Relaxed point defects in SrRh4As2 (P42/mnm)

Each is one defect in a periodic cell, named by the atoms that it adds and removes. Nearby atoms may have rearranged, and its site needn't be the most stable one. Unless it was free, the lattice is the bulk crystal's, which may come from another functional.

One interstitial He atom (As16HeRh32Sr8), relaxed in r2SCAN with the lattice free:
57
Lattice="7.8412 0.0092 7.6611 0.0092 7.8412 7.6611 -7.8412 -0.0092 7.6611" pbc="T T T"
Rh -5.18 0.586 5.745
Rh 2.663 0.594 5.746
Rh 0.614 2.643 5.746
Rh -0.586 5.18 5.745
As -1.788 1.788 5.754
Rh -3.303 1.221 7.661
Rh 4.535 1.265 7.661
As -5.726 2.086 7.661
As 2.136 2.116 7.661
Rh -1.221 3.303 7.661
He -3.905 3.905 7.661
Rh 1.285 4.516 7.661
As -2.086 5.726 7.661
Sr 0.02 7.831 7.661
Rh -5.18 0.586 9.577
Rh 2.663 0.594 9.576
As -1.788 1.788 9.568
As 6.062 1.789 9.576
Rh 0.614 2.643 9.577
Sr 3.935 3.915 9.554
Rh -0.586 5.18 9.577
As 1.809 6.041 9.576
Sr -3.906 3.906 9.754
Rh -3.305 1.253 11.496
Rh 4.536 1.262 11.488
As -5.712 2.1 11.502
As 2.129 2.109 11.482
Rh -1.253 3.305 11.496
Rh 6.588 3.315 11.488
Rh -6.559 4.507 11.496
Rh 1.282 4.516 11.488
As -2.1 5.712 11.502
As 5.741 5.721 11.482
Rh -4.507 6.559 11.496
Rh 3.335 6.568 11.488
Sr 0.019 7.831 11.497
Sr 3.935 3.915 13.229
As -1.78 1.78 13.407
Rh 0.615 2.641 13.406
Sr -3.906 3.906 13.43
Rh -0.585 5.178 13.407
As -6.032 6.032 13.407
As 1.817 6.034 13.416
Rh -2.634 7.227 13.407
Rh 5.209 7.235 13.406
Rh -1.256 3.306 15.322
Rh 1.25 4.518 15.322
As -2.106 5.705 15.322
Rh -4.506 6.556 15.322
Rh 3.333 6.601 15.322
Sr 0.019 7.831 15.322
Rh 0.615 2.641 17.238
Rh -0.585 5.178 17.238
As 1.817 6.034 17.229
Rh -2.634 7.227 17.238
Rh 5.209 7.235 17.238
Sr 0.019 7.831 19.147
